Relaxed structures: Pmmn Ag3Sn(001) on Pna21 ZnCl2(110)

2 cells of Ag3Sn(001) on 1 of ZnCl2(110), with [010] along [001]; the film is strained by +3.5% and +0.6% in the plane and −2.2% along its normal. The learned potential PET-MAD placed the film on the substrate, for up to three pairs of terminations. DFT then relaxed up to 6 Å on each side of the interface, with the rest of the substrate held and the rest of the film rigid, and the same atoms of each slab alone.

The interface (36 Ag, 32 Cl, 12 Sn and 16 Zn atoms), relaxed in r2SCAN+rVV10:
96
Lattice="6.0558 0 0 0 9.8617 0 0 0 48" pbc="T T F"
Cl 0.958 5.271 6.896
Cl 3.789 9.799 7.811
Cl 0.655 1.963 8.326
Zn 0.223 6.138 8.707
Zn 2.788 1.631 8.762
Cl 3.953 6.219 8.792
Zn 3.128 8.181 9.379
Cl 0.863 8.257 9.38
Cl 3.725 2.979 10.221
Zn 6.024 2.904 10.305
Cl 0.714 4.959 10.682
Cl 3.776 9.14 11.361
Cl 0.689 1.441 11.886
Cl 3.781 5.75 12.678
Cl 0.743 7.794 13.13
Zn 3.016 7.853 13.081
Cl 3.771 2.264 13.839
Zn 6.044 2.226 13.905
Zn 3.016 4.357 14.294
Cl 0.743 4.319 14.36
Cl 3.771 8.65 15.069
Zn 6.044 8.591 15.118
Cl 0.754 0.832 15.521
Cl 3.781 5.104 16.301
Cl 0.754 7.229 16.761
Cl 3.781 1.639 17.54
Zn 3.016 3.742 17.944
Cl 0.743 3.683 17.992
Cl 3.771 8.015 18.701
Zn 6.044 7.976 18.767
Cl 0.743 0.207 19.223
Zn 3.016 0.246 19.157
Cl 3.771 4.539 19.932
Zn 6.044 4.48 19.98
Cl 0.754 6.583 20.384
Cl 3.759 0.924 21.21
Cl 0.766 3.071 21.551
Cl 3.797 7.305 22.388
Zn 3.054 9.405 22.87
Cl 0.796 9.273 23.069
Zn 6.053 3.806 23.541
Cl 3.794 3.817 23.642
Zn 3.023 5.931 24.007
Cl 0.744 5.876 24.119
Cl 3.877 0.318 24.861
Cl 0.924 2.383 25.017
Zn 0.177 0.148 25.164
Cl 3.741 6.631 26.031
Sn 0.685 9.258 27.6
Ag 3.679 9.373 27.743
Sn 0.669 4.326 27.769
Ag 3.707 4.277 27.762
Ag 2.159 1.894 28.443
Ag 5.242 1.892 28.438
Ag 2.117 6.836 28.447
Ag 5.325 6.851 28.486
Ag 2.156 9.31 30.118
Ag 5.245 9.315 30.101
Ag 2.206 4.36 30.181
Ag 5.206 4.367 30.191
Ag 0.674 1.913 30.933
Sn 3.705 6.838 30.898
Sn 3.704 1.867 30.968
Ag 0.693 6.811 30.98
Sn 0.683 4.344 32.681
Ag 3.71 4.344 32.683
Sn 0.683 9.275 32.681
Ag 3.71 9.275 32.683
Ag 2.19 1.881 33.512
Ag 5.228 1.877 33.51
Ag 2.19 6.812 33.512
Ag 5.228 6.808 33.51
Ag 2.202 4.341 35.175
Ag 5.22 4.346 35.175
Ag 2.202 9.272 35.175
Ag 5.22 9.277 35.175
Ag 0.68 1.878 36.002
Sn 3.709 1.877 36.005
Ag 0.68 6.808 36.002
Sn 3.709 6.807 36.005
Sn 0.681 4.342 37.735
Sn 0.681 9.273 37.735
Ag 3.712 4.345 37.76
Ag 3.712 9.276 37.76
Ag 2.229 1.878 38.529
Ag 5.184 1.881 38.531
Ag 2.229 6.809 38.529
Ag 5.184 6.811 38.531
Ag 2.231 4.347 40.276
Ag 5.19 4.351 40.279
Ag 2.231 9.278 40.276
Ag 5.19 9.282 40.279
Ag 0.683 1.88 40.883
Ag 0.683 6.811 40.883
Sn 3.707 1.89 41.112
Sn 3.707 6.821 41.112

The strained slab of Pmmn Ag3Sn(001) alone (36 Ag and 12 Sn atoms), relaxed in r2SCAN+rVV10:
48
Lattice="6.0558 0 0 0 9.8617 0 0 0 26.88" pbc="T T F"
Sn 0.676 4.359 6.765
Sn 0.676 9.29 6.765
Ag 3.704 4.358 6.927
Ag 3.704 9.289 6.928
Ag 2.137 1.893 7.488
Ag 5.271 1.893 7.488
Ag 2.137 6.823 7.488
Ag 5.271 6.824 7.488
Ag 2.155 4.355 9.274
Ag 5.253 4.355 9.274
Ag 2.154 9.286 9.274
Ag 5.253 9.286 9.274
Ag 0.676 1.888 10.026
Sn 3.704 1.889 9.963
Ag 0.676 6.819 10.026
Sn 3.704 6.82 9.963
Sn 0.676 4.351 11.777
Ag 3.704 4.352 11.779
Sn 0.676 9.282 11.777
Ag 3.704 9.283 11.779
Ag 2.183 1.889 12.608
Ag 5.221 1.884 12.607
Ag 2.183 6.819 12.608
Ag 5.221 6.815 12.607
Ag 2.195 4.348 14.271
Ag 5.213 4.353 14.272
Ag 2.195 9.279 14.271
Ag 5.213 9.284 14.272
Ag 0.674 1.885 15.098
Sn 3.702 1.884 15.102
Ag 0.674 6.816 15.098
Sn 3.702 6.815 15.102
Sn 0.674 4.349 16.832
Sn 0.674 9.28 16.832
Ag 3.705 4.352 16.856
Ag 3.705 9.283 16.856
Ag 2.223 1.885 17.626
Ag 5.178 1.888 17.628
Ag 2.223 6.816 17.626
Ag 5.178 6.819 17.628
Ag 2.224 4.355 19.372
Ag 5.183 4.359 19.375
Ag 2.224 9.286 19.372
Ag 5.183 9.29 19.375
Ag 0.676 1.887 19.98
Ag 0.676 6.818 19.98
Sn 3.7 1.897 20.209
Sn 3.7 6.828 20.209

The interface (36 Ag, 32 Cl, 12 Sn and 16 Zn atoms), relaxed in r2SCAN+rVV10:
96
Lattice="6.0558 0 0 0 9.8617 0 0 0 48" pbc="T T F"
Cl 3.928 3.799 6.813
Cl 3.742 0.134 7.856
Zn 3.122 2.383 8.19
Cl 0.829 2.093 8.335
Cl 3.692 6.469 9.051
Cl 0.687 8.465 9.393
Zn 2.982 8.633 9.431
Zn 5.776 6.497 9.747
Zn 6.029 2.758 10.281
Cl 3.794 2.836 10.388
Cl 0.828 4.902 10.734
Cl 3.76 9.195 11.509
Cl 0.785 1.494 12.005
Cl 3.781 5.75 12.768
Cl 0.743 7.794 13.221
Zn 3.016 7.853 13.172
Cl 3.771 2.264 13.93
Zn 6.044 2.226 13.996
Zn 3.016 4.357 14.385
Cl 0.743 4.319 14.451
Cl 3.771 8.65 15.16
Zn 6.044 8.591 15.209
Cl 0.754 0.832 15.612
Cl 3.781 5.104 16.391
Cl 0.754 7.229 16.852
Cl 3.781 1.639 17.631
Zn 3.016 3.742 18.034
Cl 0.743 3.683 18.083
Cl 3.771 8.015 18.792
Zn 6.044 7.976 18.858
Zn 3.016 0.246 19.247
Cl 0.743 0.207 19.313
Cl 3.771 4.539 20.022
Zn 6.044 4.48 20.071
Cl 0.754 6.583 20.474
Cl 3.79 0.874 21.282
Cl 0.723 3.207 21.797
Cl 0.734 9.342 22.68
Zn 2.997 9.278 22.845
Cl 3.79 7.189 22.953
Zn 0.009 3.989 23.808
Cl 3.837 3.962 24.085
Zn 6.018 0.282 24.621
Cl 0.85 5.901 24.622
Cl 3.771 0.408 24.773
Zn 3.251 6.073 24.983
Cl 0.869 2.311 25.173
Cl 0.797 8.835 26.252
Sn 3.72 6.496 27.545
Ag 0.659 6.373 27.758
Ag 0.697 1.742 27.916
Sn 3.733 1.71 27.884
Ag 2.263 4.121 28.505
Ag 5.171 4.117 28.506
Ag 5.157 9.02 28.533
Ag 2.341 9.038 28.563
Ag 2.243 6.561 30.118
Ag 5.196 6.559 30.15
Ag 2.208 1.624 30.285
Ag 5.26 1.621 30.288
Sn 0.696 4.116 31.012
Ag 3.725 4.09 31.026
Sn 0.705 8.97 30.979
Ag 3.742 9.012 31.049
Ag 0.707 1.613 32.752
Sn 3.736 1.613 32.75
Ag 0.707 6.544 32.752
Sn 3.736 6.544 32.75
Ag 2.225 4.077 33.58
Ag 5.243 4.081 33.581
Ag 2.225 9.007 33.58
Ag 5.243 9.012 33.581
Ag 2.216 1.615 35.245
Ag 5.255 1.61 35.244
Ag 2.216 6.545 35.245
Ag 5.255 6.54 35.244
Sn 0.705 4.076 36.075
Ag 3.733 4.077 36.071
Sn 0.705 9.007 36.075
Ag 3.733 9.008 36.071
Ag 0.709 1.614 37.829
Sn 3.734 1.611 37.805
Ag 0.709 6.545 37.829
Sn 3.734 6.542 37.805
Ag 2.181 4.08 38.601
Ag 5.282 4.078 38.599
Ag 2.181 9.011 38.601
Ag 5.282 9.008 38.599
Ag 2.187 1.62 40.348
Ag 5.284 1.616 40.345
Ag 5.284 6.547 40.345
Ag 2.187 6.551 40.348
Ag 3.735 4.08 40.953
Ag 3.735 9.01 40.953
Sn 0.703 4.09 41.182
Sn 0.703 9.02 41.182
